Relaxed surfaces of MnCoSi2 (P21)

Miller indices refer to the conventional cell with roughly a = 4.4 Å, b = 4.4 Å, c = 4.4 Å, beta = 89.8°. A slab's termination, or an adsorbate's site, needn't be the most stable one. Unless it was free, the lattice is the bulk crystal's, which may come from another functional.

A (100) slab (6 Co, 6 Mn and 12 Si atoms), relaxed in PBEsol with the first 8 atoms held:
24
Lattice="4.3852 0 0 0 4.4503 0 0 0 26.3457" pbc="T T F"
Co 1.219 0.629 11.586
Si 3.506 1.546 11.68
Si 1.313 2.945 12.457
Co 3.411 3.861 12.551
Mn 0.012 1.686 13.823
Si 2.117 0.691 13.899
Si 4.31 3.839 14.684
Mn 2.205 2.844 14.76
Co 1.218 0.647 7.346
Si 3.397 1.47 7.313
Si 1.285 2.892 7.856
Co 3.428 3.735 8.114
Si 2.144 0.638 9.445
Mn 0.022 1.666 9.427
Si 4.3 3.823 10.227
Mn 2.185 2.807 10.309
Co 1.218 0.667 16.021
Si 3.49 1.58 16.138
Si 1.289 2.967 16.901
Co 3.427 3.903 16.949
Mn 4.34 1.66 18.289
Si 2.103 0.6 18.504
Mn 2.221 2.813 19.014
Si 4.383 3.862 19.112

A (001) slab (6 Co, 6 Mn and 12 Si atoms), relaxed in PBEsol:
24
Lattice="4.3852 0 0 0 4.4461 0 0 0 26.4039" pbc="T T F"
Si 4.27 0.536 7.233
Co 3.425 2.741 7.367
Si 1.256 2.63 7.864
Mn 2.122 0.461 8.17
Si 3.511 1.794 9.444
Mn 0.053 3.974 9.375
Si 2.156 4.042 10.31
Co 1.232 1.741 10.375
Si 4.326 0.385 11.631
Co 3.434 2.691 11.595
Si 1.329 2.606 12.5
Mn 2.22 0.459 12.619
Mn 0.027 3.947 13.785
Si 3.521 1.8 13.904
Co 1.241 1.715 14.809
Si 2.134 4.021 14.773
Co 3.425 2.665 16.029
Si 4.349 0.364 16.094
Mn 2.245 0.432 17.029
Si 1.319 2.612 16.96
Mn 4.314 3.945 18.234
Si 3.449 1.776 18.54
Co 1.232 1.665 19.037
Si 2.077 3.87 19.171

A (010) slab (6 Co, 6 Mn and 12 Si atoms), relaxed in PBEsol with the first 8 atoms held:
24
Lattice="4.4503 0 0 0.04 4.446 0 0 0 26.2291" pbc="T T F"
Co 3.861 2.705 11.525
Si 1.546 1.834 11.619
Si 3.799 0.392 12.424
Mn 1.686 3.978 12.511
Co 0.629 1.74 13.718
Si 2.945 2.612 13.812
Si 0.691 4.053 14.617
Mn 2.804 0.468 14.704
Si 1.656 1.851 7.296
Co 3.889 2.706 7.377
Si 3.795 0.47 7.84
Mn 1.653 4.035 8.13
Co 0.646 1.712 9.396
Si 2.94 2.626 9.422
Si 0.69 4.036 10.213
Mn 2.814 0.481 10.322
Co 3.857 2.713 15.91
Si 1.557 1.838 16.021
Si 3.851 0.419 16.765
Mn 1.694 3.994 16.915
Co 0.618 1.788 18.09
Si 2.933 2.571 18.331
Mn 2.666 0.361 18.83
Si 0.454 4.046 18.98

A (101) slab (8 Co, 8 Mn and 16 Si atoms), relaxed in PBEsol:
32
Lattice="4.3852 0 0 0 6.3189 0 0 0 26.3727" pbc="T T F"
Si 3.438 5.457 7.217
Si 4.352 3.02 7.699
Co 1.238 4.863 7.803
Mn 2.188 2.369 8.4
Mn 0.005 0.843 8.554
Si 2.136 0.2 9.19
Co 3.417 4.631 9.354
Si 1.306 3.928 9.849
Si 3.509 2.367 10.248
Co 1.238 1.66 10.84
Si 4.3 6.155 10.79
Mn 2.189 5.496 11.546
Mn 0.015 3.982 11.71
Co 3.418 1.483 12.388
Si 2.125 3.344 12.443
Si 1.311 0.778 12.977
Si 3.504 5.535 13.396
Si 4.318 2.969 13.929
Co 1.225 4.83 13.984
Mn 2.208 2.331 14.662
Mn 4.382 0.817 14.827
Co 3.43 4.653 15.533
Si 2.108 0.159 15.583
Si 1.317 3.946 16.125
Si 3.499 2.385 16.523
Co 1.225 1.682 17.019
Si 4.329 6.113 17.183
Mn 2.197 5.47 17.818
Mn 4.381 3.944 17.972
Co 3.431 1.45 18.57
Si 2.16 3.293 18.674
Si 1.245 0.856 19.156

A (10-1) slab (8 Co, 8 Mn and 16 Si atoms), relaxed in PBEsol:
32
Lattice="4.3852 0 0 0 6.2624 0 0 0 26.5459" pbc="T T F"
Si 2.139 0.859 7.156
Mn 4.365 1.495 7.838
Si 1.281 3.375 7.78
Co 3.434 3.857 8.498
Co 1.24 5.51 8.64
Si 3.489 6.014 9.18
Mn 2.215 1.672 9.346
Si 4.333 2.383 9.959
Si 2.111 3.902 10.284
Si 1.315 0.197 10.857
Mn 4.383 4.628 10.959
Co 3.41 0.795 11.601
Co 1.229 2.34 11.81
Mn 2.2 4.781 12.448
Si 3.503 2.925 12.49
Si 4.31 5.535 13.092
Si 2.118 0.74 13.454
Mn 0.008 1.493 14.098
Si 1.311 3.35 14.056
Co 3.421 3.934 14.736
Co 1.217 5.479 14.945
Mn 2.19 1.646 15.587
Si 3.508 6.077 15.688
Si 4.303 2.372 16.262
Si 2.141 3.891 16.587
Mn 0.022 4.602 17.2
Si 1.296 0.26 17.366
Co 3.432 0.765 17.906
Co 1.241 2.417 18.048
Mn 2.172 4.779 18.708
Si 3.474 2.899 18.766
Si 4.332 5.415 19.39

A (201) slab (12 Co, 12 Mn and 24 Si atoms), relaxed in PBEsol:
48
Lattice="4.3852 0 0 0 9.985 0 0 0 24.8865" pbc="T T F"
Si 4.311 1.623 7.149
Co 3.448 6.511 7.329
Si 3.422 4.184 7.444
Si 1.289 5.772 7.457
Mn 0.041 9.307 7.466
Si 2.195 8.374 7.65
Mn 2.134 0.733 7.65
Co 1.207 3.365 7.821
Si 4.309 7.593 9.11
Co 3.41 2.67 9.207
Mn 0.018 5.254 9.335
Si 3.503 0.187 9.414
Si 1.302 1.796 9.494
Mn 2.189 6.727 9.646
Co 1.266 9.309 9.744
Si 2.114 4.413 9.805
Si 4.315 3.581 11.117
Co 3.417 8.65 11.171
Mn 0.014 1.254 11.279
Si 3.511 6.184 11.404
Si 1.31 7.793 11.491
Mn 2.2 2.726 11.614
Co 1.232 5.325 11.749
Si 2.123 0.41 11.793
Co 3.424 4.66 13.137
Si 4.315 9.575 13.093
Mn 0.008 7.259 13.273
Si 3.503 2.192 13.396
Si 1.318 3.801 13.482
Mn 2.206 8.731 13.607
Co 1.225 1.335 13.715
Si 2.122 6.404 13.769
Co 3.458 0.676 15.143
Si 4.307 5.572 15.081
Mn 4.382 3.258 15.24
Si 3.494 8.189 15.392
Si 1.31 9.798 15.472
Mn 2.211 4.731 15.551
Co 1.217 7.315 15.679
Si 2.117 2.392 15.777
Co 3.4 6.62 17.065
Si 0.003 1.611 17.237
Mn 4.326 9.252 17.236
Mn 2.233 0.678 17.42
Si 3.482 4.213 17.429
Si 1.23 5.801 17.443
Co 1.255 3.474 17.557
Si 2.119 8.362 17.737

A (110) slab (8 Co, 8 Mn and 16 Si atoms), relaxed in PBEsol with the first 14 atoms held:
32
Lattice="4.4503 0 0 0.04 6.2447 0 0 0 26.3285" pbc="T T F"
Si 3.799 1.766 10.832
Co 0.629 3.635 10.807
Mn 1.646 1.215 11.499
Co 3.861 5.861 11.69
Mn 2.804 3.421 12.402
Si 1.546 5.307 12.369
Si 0.651 2.747 12.944
Si 2.905 1.156 13.384
Co 0.589 0.469 13.929
Si 3.799 4.846 13.954
Mn 1.646 4.294 14.621
Co 3.821 2.696 14.812
Mn 2.764 0.256 15.524
Si 1.506 2.142 15.491
Si 2.865 1.057 7.188
Si 3.851 4.888 7.736
Co 0.61 0.547 7.77
Mn 1.647 4.468 8.4
Co 3.792 2.752 8.575
Si 1.511 2.26 9.079
Mn 2.764 0.341 9.367
Si 0.641 5.923 9.841
Si 2.94 4.277 10.239
Si 0.656 5.839 16.079
Si 2.908 4.219 16.49
Co 0.584 3.578 16.97
Si 3.85 1.626 17.156
Mn 1.651 1.241 17.754
Co 3.835 5.725 17.905
Mn 2.739 3.209 18.535
Si 1.586 5.248 18.556
Si 0.504 2.96 19.195

A (120) slab (12 Co, 12 Mn and 24 Si atoms), relaxed in PBEsol with the first 16 atoms held:
48
Lattice="4.4503 0 0 0.0799 9.9144 0 0 0 24.7195" pbc="T T F"
Si 3.799 1.289 11.073
Mn 2.844 6.352 11.118
Co 3.901 8.892 11.21
Si 2.945 3.893 11.336
Si 0.691 5.542 11.42
Mn 1.646 0.555 11.532
Co 0.629 3.07 11.637
Si 1.585 8.153 11.68
Si 3.839 7.216 13.039
Mn 2.804 2.365 13.084
Co 3.861 4.905 13.177
Si 2.985 9.82 13.303
Si 0.651 1.554 13.387
Mn 1.686 6.482 13.498
Si 1.546 4.165 13.647
Co 0.669 8.997 13.604
Si 3.909 9.238 7.129
Mn 2.819 4.342 7.301
Si 2.85 1.984 7.405
Si 0.631 3.56 7.387
Co 3.885 6.98 7.45
Si 1.611 6.279 7.581
Mn 1.692 8.624 7.643
Co 0.568 1.169 7.808
Si 3.869 5.3 9.084
Mn 2.781 0.452 9.152
Co 3.841 2.971 9.291
Si 2.984 7.859 9.35
Si 0.705 9.535 9.475
Mn 1.695 4.548 9.554
Si 1.523 2.244 9.703
Co 0.712 7.059 9.682
Si 3.813 3.22 15.006
Co 3.818 0.926 15.116
Mn 2.85 8.288 15.106
Si 2.929 5.814 15.286
Si 0.656 7.45 15.339
Mn 1.645 2.516 15.46
Si 1.51 0.198 15.577
Co 0.628 5.001 15.55
Mn 2.787 4.214 16.958
Co 3.863 6.82 17.077
Mn 1.788 8.383 17.195
Si 3.992 9.143 17.187
Si 2.958 1.801 17.274
Co 0.677 1.128 17.391
Si 0.55 3.514 17.396
Si 1.58 6.077 17.564

A (011) slab (8 Co, 8 Mn and 16 Si atoms), relaxed in PBEsol with the first 12 atoms held:
32
Lattice="4.4461 0 0 -0.04 6.2477 0 0 0 26.3988" pbc="T T F"
Mn 0.413 5.875 11.568
Co 2.66 4.29 11.7
Co 1.706 1.878 12.401
Si 0.347 3.689 12.369
Si 4.02 1.217 13.012
Si 1.768 5.868 13.387
Mn 3.913 5.156 13.937
Si 2.558 3.337 13.972
Mn 0.413 2.797 14.692
Co 2.66 1.212 14.823
Si 0.347 0.611 15.493
Co 1.666 5.047 15.524
Si 1.764 5.556 7.187
Si 2.547 3.175 7.707
Mn 3.96 4.971 7.769
Mn 0.374 2.785 8.439
Co 2.68 1.061 8.574
Si 0.402 0.532 9.084
Co 1.705 4.934 9.379
Si 4.006 4.335 9.925
Si 1.81 2.675 10.222
Si 2.589 0.19 10.834
Mn 3.967 1.979 10.799
Si 3.977 4.442 16.151
Si 1.764 2.808 16.504
Mn 3.918 2.145 16.98
Si 2.611 0.24 17.262
Mn 0.398 6.056 17.796
Co 2.655 4.331 17.924
Co 1.662 1.96 18.56
Si 0.413 3.852 18.577
Si 3.887 1.464 19.199

A (012) slab (12 Co, 12 Mn and 24 Si atoms), relaxed in PBEsol with the first 16 atoms held:
48
Lattice="4.4461 0 0 -0.04 9.8348 0 0 0 24.7778" pbc="T T F"
Si 2.598 3.432 11.108
Co 1.706 8.47 11.14
Co 2.7 1.146 11.241
Si 1.808 6.017 11.358
Si 4.02 7.65 11.509
Mn 0.453 2.691 11.62
Si 0.387 0.363 11.685
Mn 3.953 5.167 11.654
Co 1.706 4.56 13.124
Si 2.558 9.356 13.093
Co 2.66 7.07 13.226
Si 1.808 2.106 13.342
Si 4.02 3.74 13.494
Mn 3.953 1.256 13.638
Mn 0.413 8.615 13.604
Si 0.347 6.287 13.669
Si 2.59 1.417 7.119
Co 1.743 6.335 7.324
Si 1.74 3.964 7.356
Co 2.692 8.988 7.437
Si 4.012 5.604 7.468
Si 0.435 8.171 7.55
Mn 0.405 0.681 7.685
Mn 3.931 3.169 7.732
Si 2.601 7.344 9.112
Co 1.734 2.545 9.196
Co 2.681 5.039 9.291
Si 1.849 0.099 9.359
Si 4.035 1.757 9.534
Mn 0.453 6.606 9.635
Mn 3.994 9.064 9.644
Si 0.372 4.281 9.675
Co 1.739 0.641 15.093
Si 2.564 5.431 15.097
Co 2.66 3.147 15.198
Si 1.768 8.04 15.333
Si 3.983 9.696 15.497
Si 0.369 2.347 15.618
Mn 0.405 4.686 15.593
Mn 3.915 7.187 15.637
Co 1.663 6.541 17.024
Si 2.597 1.505 17.165
Co 2.649 9.043 17.156
Si 1.825 4.134 17.379
Mn 0.416 0.886 17.455
Mn 4.015 3.338 17.506
Si 3.913 5.752 17.506
Si 0.413 8.36 17.639

A (20-1) slab (12 Co, 12 Mn and 24 Si atoms), relaxed in PBEsol:
48
Lattice="4.3852 0 0 0 9.9135 0 0 0 24.9328" pbc="T T F"
Si 1.281 3.494 7.146
Mn 2.165 8.324 7.255
Si 2.161 0.73 7.378
Co 1.231 5.726 7.506
Si 4.289 9.189 7.485
Co 3.442 4.158 7.706
Si 3.469 6.463 7.654
Mn 0.06 1.686 7.862
Mn 2.193 2.283 9.124
Si 1.302 7.401 9.136
Co 1.244 9.7 9.342
Si 2.117 4.744 9.402
Si 4.314 3.23 9.552
Co 3.412 8.174 9.639
Si 3.515 0.551 9.785
Mn 4.372 5.664 9.801
Si 1.321 1.455 11.13
Mn 2.194 6.277 11.156
Co 1.224 3.757 11.314
Si 2.119 8.715 11.412
Si 4.308 7.201 11.529
Co 3.415 2.237 11.62
Si 3.504 4.54 11.799
Mn 0.012 9.631 11.775
Si 1.311 5.435 13.134
Mn 2.205 0.344 13.158
Co 1.222 7.737 13.313
Si 2.116 2.773 13.403
Si 4.312 1.26 13.521
Co 3.416 6.217 13.618
Mn 0.002 3.698 13.777
Si 3.514 8.519 13.802
Mn 2.179 4.311 15.131
Si 1.322 9.423 15.148
Co 1.22 1.801 15.294
Si 2.121 6.745 15.38
Si 4.31 5.231 15.531
Co 3.436 0.275 15.59
Si 3.495 2.574 15.797
Mn 0 7.691 15.809
Mn 2.253 8.288 17.07
Co 1.249 5.817 17.227
Si 1.276 3.512 17.279
Si 2.096 0.786 17.448
Co 3.424 4.249 17.427
Si 4.354 9.245 17.555
Mn 4.358 1.65 17.678
Si 3.474 6.481 17.786
